Relaxed structures: P63/mmc MoSe2(0001) on P63/mmc BN(0001)

4 cells of MoSe2(0001) on 7 of BN(0001), with [2-1-10] along [5-4-10]; the film is strained by +0.0% and +0.0% in the plane and +0.3% along its normal. The learned potential PET-MAD placed the film on the substrate, for up to three pairs of terminations. DFT then relaxed up to 6 Å on each side of the interface, with the rest of the substrate held and the rest of the film rigid, and the same atoms of each slab alone.

The strained slab of P63/mmc MoSe2(0001) alone (16 Mo and 32 Se atoms), relaxed in r2SCAN+rVV10:
48
Lattice="-1.2511 6.5011 0 -5.0046 -4.3341 0 0 0 38.4" pbc="T T F"
Se -4.457 -3.469 7.679
Se -1.955 -1.302 7.679
Se -5.083 -0.218 7.679
Se -2.581 1.949 7.679
Mo -3.832 -1.663 9.335
Mo -1.329 0.504 9.335
Mo -4.457 1.588 9.335
Mo -1.955 3.755 9.335
Se -4.458 -3.469 10.992
Se -1.955 -1.302 10.992
Se -5.083 -0.218 10.992
Se -2.581 1.949 10.992
Se -3.836 -1.664 14.25
Se -1.334 0.503 14.25
Se -4.461 1.586 14.25
Se -1.959 3.753 14.25
Mo -4.46 -3.471 15.91
Mo -1.958 -1.304 15.91
Mo -5.086 -0.22 15.91
Mo -2.584 1.947 15.91
Se -3.836 -1.665 17.57
Se -1.333 0.502 17.57
Se -4.461 1.586 17.57
Se -1.959 3.753 17.57
Se -4.459 -3.47 20.835
Se -1.957 -1.303 20.835
Se -5.085 -0.22 20.835
Se -2.583 1.947 20.835
Mo -3.835 -1.665 22.494
Mo -1.333 0.502 22.494
Mo -4.461 1.586 22.494
Mo -1.958 3.753 22.494
Se -4.46 -3.47 24.153
Se -1.958 -1.303 24.153
Se -5.085 -0.219 24.153
Se -2.583 1.948 24.153
Se -3.835 -1.662 27.43
Se -1.332 0.505 27.43
Se -4.46 1.588 27.43
Se -1.958 3.755 27.43
Mo -4.458 -3.469 29.079
Mo -1.956 -1.301 29.079
Mo -5.084 -0.218 29.079
Mo -2.582 1.949 29.079
Se -3.832 -1.662 30.734
Se -1.33 0.505 30.734
Se -4.458 1.589 30.734
Se -1.955 3.756 30.734
